Relaxed surfaces of LaZr2VO8 (I-42m)

Miller indices refer to the conventional cell with roughly a = 5.2 Å, c = 11.4 Å. A slab's termination, or an adsorbate's site, needn't be the most stable one. Unless it was free, the lattice is the bulk crystal's, which may come from another functional.

A (001) slab (2 La, 16 O, 2 V and 4 Zr atoms), relaxed in r2SCAN with the first 10 atoms held:
24
Lattice="5.1453 0 0 0 5.1453 0 0 0 26.0388" pbc="T T F"
V 0 0 11.531
La 2.573 2.573 11.531
O 4.146 1 12.518
O 1 4.146 12.518
O 1.517 1.517 13.521
O 3.629 3.629 13.521
Zr 2.573 0 14.381
Zr 0 2.573 14.381
O 4.089 1.056 15.242
O 1.056 4.089 15.242
O 1.198 1.198 7.816
O 3.947 3.947 7.816
Zr 2.573 0 8.692
Zr 0 2.573 8.692
O 3.648 1.498 9.509
O 1.498 3.648 9.509
O 1.003 1.003 10.557
O 4.142 4.142 10.557
O 1.501 1.501 16.182
O 3.644 3.644 16.182
V 2.573 2.573 17.096
La 0 0 17.177
O 3.534 1.611 18.076
O 1.611 3.534 18.076

A (110) slab (3 La, 24 O, 3 V and 6 Zr atoms), relaxed in r2SCAN:
36
Lattice="6.7626 0 0 -2.8479 6.1337 0 0 0 26.5548" pbc="T T F"
O -1.523 5.157 7.976
O 1.526 3.21 8.359
Zr -0.171 4.293 8.973
La 3.71 6.133 9.378
O -0.867 2.387 9.615
O 1.265 5.728 9.614
V 2.18 2.794 9.877
O 1.945 1.102 10.035
O 3.616 3.718 10.034
O -1.07 4.868 10.84
O 1.077 3.498 11.012
Zr 3.34 0.006 11.425
Zr 5.197 2.915 11.425
O 5.72 0.532 11.757
O 3.461 1.975 11.867
V 6.489 0.042 13.277
O 1.327 0.595 13.277
O -0.675 2.837 13.277
La 1.767 3.056 13.277
O 3.815 4.491 13.277
O 0.937 5.365 13.277
O 3.461 1.975 14.688
O 5.72 0.532 14.798
Zr 3.34 0.006 15.13
Zr 5.197 2.915 15.129
O 1.077 3.498 15.543
O -1.07 4.868 15.715
O 1.945 1.102 16.52
O 3.616 3.718 16.52
V 2.18 2.794 16.678
O -0.867 2.387 16.94
O 1.265 5.728 16.941
La 3.71 6.133 17.177
Zr -0.171 4.293 17.582
O 1.526 3.21 18.196
O -1.523 5.157 18.578

A (112) slab (4 La, 32 O, 4 V and 8 Zr atoms), relaxed in r2SCAN with the first 20 atoms held:
48
Lattice="6.7626 0 0 0 7.2765 0 0 0 27.255" pbc="T T F"
O 5.329 0 11.769
La 2.848 0 11.957
Zr 6.229 1.819 11.957
V 2.848 3.638 11.957
Zr 6.229 5.457 11.957
O 3.68 2.225 12.489
O 3.68 5.052 12.489
O 1.255 3.638 12.618
O 0.819 0 13.301
O 5.976 2.145 13.954
O 5.976 5.132 13.954
O 3.722 0 14.287
O 3.371 3.638 14.836
V 0.89 0 15.024
Zr 4.272 1.819 15.024
La 0.89 3.638 15.024
Zr 4.272 5.457 15.024
O 1.723 1.414 15.555
O 1.723 5.863 15.555
O 6.06 0 15.685
O 3.655 1.81 7.899
O 2.903 5.051 7.982
O 1.087 0.44 8.085
O 5.504 6.367 8.404
O 0.482 3.736 8.47
La 4.797 3.91 8.717
Zr 1.312 5.778 8.713
V 4.559 0.512 8.778
Zr 1.611 2.086 8.947
O 5.49 1.57 9.7
O 3.223 7.224 9.659
O 2.876 3.499 10.245
O 1.061 5.822 10.746
O 1.155 1.546 10.873
O 5.682 3.746 11.129
O 5.76 3.632 16.473
O 4.001 1.488 16.976
O 4.003 5.784 16.977
O 1.027 0 17.528
O 1.947 3.638 17.454
Zr 2.159 1.611 17.887
Zr 2.158 5.664 17.886
V 6.037 3.636 18.22
La 5.437 7.276 18.193
O 0.081 2.117 18.674
O 0.078 5.157 18.67
O 4.594 3.634 18.968
O 3.065 7.275 18.99
